Relaxed surfaces of LaBi2CuBr2O4 (I-4m2)

Miller indices refer to the conventional cell with roughly a = 4.0 Å, c = 24.6 Å. A slab's termination, or an adsorbate's site, needn't be the most stable one. Unless it was free, the lattice is the bulk crystal's, which may come from another functional.

A (001) slab (4 Bi, 4 Br, 2 Cu, 2 La and 8 O atoms), relaxed in r2SCAN:
20
Lattice="5.614 0 0 0 5.614 0 0 0 27.9689" pbc="T T F"
Cu 1.403 1.403 9.083
Br 5.446 2.975 9.13
Br 2.975 5.446 9.13
Bi 2.809 2.808 11.407
Bi 5.612 5.613 11.407
O 1.403 1.403 12.477
O 4.21 1.403 12.456
O 1.403 4.21 12.456
O 4.21 4.21 12.477
La 2.805 0 13.984
La 0.002 2.807 13.984
O 1.403 1.403 15.512
O 4.21 1.403 15.492
O 1.403 4.21 15.492
O 4.21 4.21 15.512
Bi 5.612 0.001 16.562
Bi 2.809 2.806 16.562
Br 2.975 0.168 18.839
Br 5.446 2.639 18.839
Cu 1.403 4.21 18.886

A (001) slab with CO added as an adsorbate (8 Bi, 8 Br, 1 C, 4 Cu, 4 La and 17 O atoms), relaxed in r2SCAN with the first 22 atoms held:
42
Lattice="5.614 5.614 0 -5.614 5.614 0 0 0 27.9689" pbc="T T F"
Cu 1.403 1.403 7.833
Cu 1.403 7.017 7.833
Br -0.168 2.975 7.88
Br -2.639 5.446 7.88
Br 2.975 5.446 7.88
Br -0.168 8.589 7.88
Bi -2.805 2.808 10.157
Bi 2.809 2.808 10.157
Bi -0.002 5.613 10.157
Bi 5.612 5.613 10.157
O -1.403 1.403 11.206
O 1.403 1.403 11.227
O -4.21 4.21 11.206
O -1.403 4.21 11.227
O 1.403 4.21 11.206
O 4.21 4.21 11.227
O -1.403 7.017 11.206
O 1.403 7.017 11.227
La 0.002 2.807 12.734
La -2.809 5.614 12.734
La 2.805 5.614 12.734
La 0.002 8.421 12.734
O -1.404 1.405 14.243
O -4.21 4.21 14.234
O -1.401 7.015 14.25
O 1.41 1.413 14.254
O -1.394 4.215 14.259
O 1.404 4.21 14.261
O 4.202 4.206 14.253
O 1.399 7.009 14.261
Bi -0.004 0.004 15.305
Bi -2.822 2.824 15.329
Bi 0.002 5.611 15.307
Bi -2.797 8.412 15.312
Br -2.844 5.552 17.373
Br 0.064 8.454 17.375
Br -0.162 2.616 17.658
Cu 1.424 4.172 17.671
Br 2.984 5.755 17.657
Cu 0.913 10.31 18.588
C 0.251 10.975 20.115
O 5.427 5.799 21.064

A (001) slab (8 Bi, 8 Br, 4 Cu, 4 La and 16 O atoms), relaxed in r2SCAN with the first 22 atoms held:
40
Lattice="5.614 5.614 0 -5.614 5.614 0 0 0 27.9689" pbc="T T F"
Cu 1.403 1.403 7.833
Cu 1.403 7.017 7.833
Br -0.168 2.975 7.88
Br -2.639 5.446 7.88
Br 2.975 5.446 7.88
Br -0.168 8.589 7.88
Bi -2.805 2.808 10.157
Bi 2.809 2.808 10.157
Bi -0.002 5.613 10.157
Bi 5.612 5.613 10.157
O -1.403 1.403 11.206
O 1.403 1.403 11.227
O -4.21 4.21 11.206
O -1.403 4.21 11.227
O 1.403 4.21 11.206
O 4.21 4.21 11.227
O -1.403 7.017 11.206
O 1.403 7.017 11.227
La 0.002 2.807 12.734
La -2.809 5.614 12.734
La 2.805 5.614 12.734
La 0.002 8.421 12.734
O -1.403 1.404 14.241
O -4.211 4.21 14.242
O 1.403 4.211 14.242
O -1.404 7.017 14.241
O 1.404 1.404 14.263
O -1.404 4.21 14.262
O 4.21 4.21 14.262
O 1.404 7.018 14.263
Bi -0.003 0.002 15.313
Bi -2.805 2.806 15.312
Bi -0.002 5.616 15.313
Bi -2.805 8.419 15.312
Br -0.173 2.634 17.588
Cu -4.205 4.214 17.637
Cu 1.398 4.205 17.638
Br -2.635 5.786 17.588
Br 2.97 5.775 17.588
Br -0.162 8.257 17.587

A (001) slab (8 Bi, 8 Br, 4 Cu, 4 La and 16 O atoms), relaxed in HSE06+D4 with the first 22 atoms held:
40
Lattice="5.614 5.614 0 -5.614 5.614 0 0 0 27.9689" pbc="T T F"
Cu 1.403 1.403 7.833
Cu 1.403 7.017 7.833
Br -0.168 2.975 7.88
Br -2.639 5.446 7.88
Br 2.975 5.446 7.88
Br -0.168 8.589 7.88
Bi -2.805 2.808 10.157
Bi 2.809 2.808 10.157
Bi -0.002 5.613 10.157
Bi 5.612 5.613 10.157
O -1.403 1.403 11.206
O 1.403 1.403 11.227
O -4.21 4.21 11.206
O -1.403 4.21 11.227
O 1.403 4.21 11.206
O 4.21 4.21 11.227
O -1.403 7.017 11.206
O 1.403 7.017 11.227
La 0.002 2.807 12.734
La -2.809 5.614 12.734
La 2.805 5.614 12.734
La 0.002 8.421 12.734
O -1.403 1.403 14.215
O 1.403 1.403 14.231
O -4.21 4.21 14.218
O -1.403 4.21 14.23
O 1.403 4.21 14.218
O 4.21 4.21 14.23
O -1.403 7.017 14.215
O 1.403 7.017 14.231
Bi -0.005 0.005 15.261
Bi -2.802 2.802 15.261
Bi -0.005 5.619 15.261
Bi -2.802 8.416 15.261
Br -0.17 2.638 17.472
Br -2.637 5.783 17.472
Br 2.977 5.783 17.472
Br -0.17 8.252 17.472
Cu -4.21 4.21 17.66
Cu 1.403 4.21 17.66

A (001) slab with CO added as an adsorbate (8 Bi, 8 Br, 1 C, 4 Cu, 4 La and 17 O atoms), relaxed in HSE06+D4 with the first 22 atoms held:
42
Lattice="5.614 5.614 0 -5.614 5.614 0 0 0 27.9689" pbc="T T F"
Cu 1.403 1.403 7.833
Cu 1.403 7.017 7.833
Br -0.168 2.975 7.88
Br -2.639 5.446 7.88
Br 2.975 5.446 7.88
Br -0.168 8.589 7.88
Bi -2.805 2.808 10.157
Bi 2.809 2.808 10.157
Bi -0.002 5.613 10.157
Bi 5.612 5.613 10.157
O -1.403 1.403 11.206
O 1.403 1.403 11.227
O -4.21 4.21 11.206
O -1.403 4.21 11.227
O 1.403 4.21 11.206
O 4.21 4.21 11.227
O -1.403 7.017 11.206
O 1.403 7.017 11.227
La 0.002 2.807 12.734
La -2.809 5.614 12.734
La 2.805 5.614 12.734
La 0.002 8.421 12.734
O -1.404 1.405 14.218
O 1.412 1.413 14.226
O -4.211 4.21 14.206
O -1.395 4.217 14.231
O 1.404 4.21 14.239
O 4.201 4.203 14.225
O -1.402 7.015 14.224
O 1.397 7.009 14.232
Bi -2.826 2.827 15.284
Bi 0 5.614 15.256
Bi 5.609 5.618 15.255
Bi -2.791 8.407 15.265
Br -2.816 5.564 17.274
Br 0.054 8.434 17.276
Br -0.167 2.613 17.548
Br 2.984 5.758 17.543
Cu 1.417 4.177 17.683
Cu -4.718 4.721 18.434
C -5.461 5.474 19.933
O -0.306 0.327 20.847
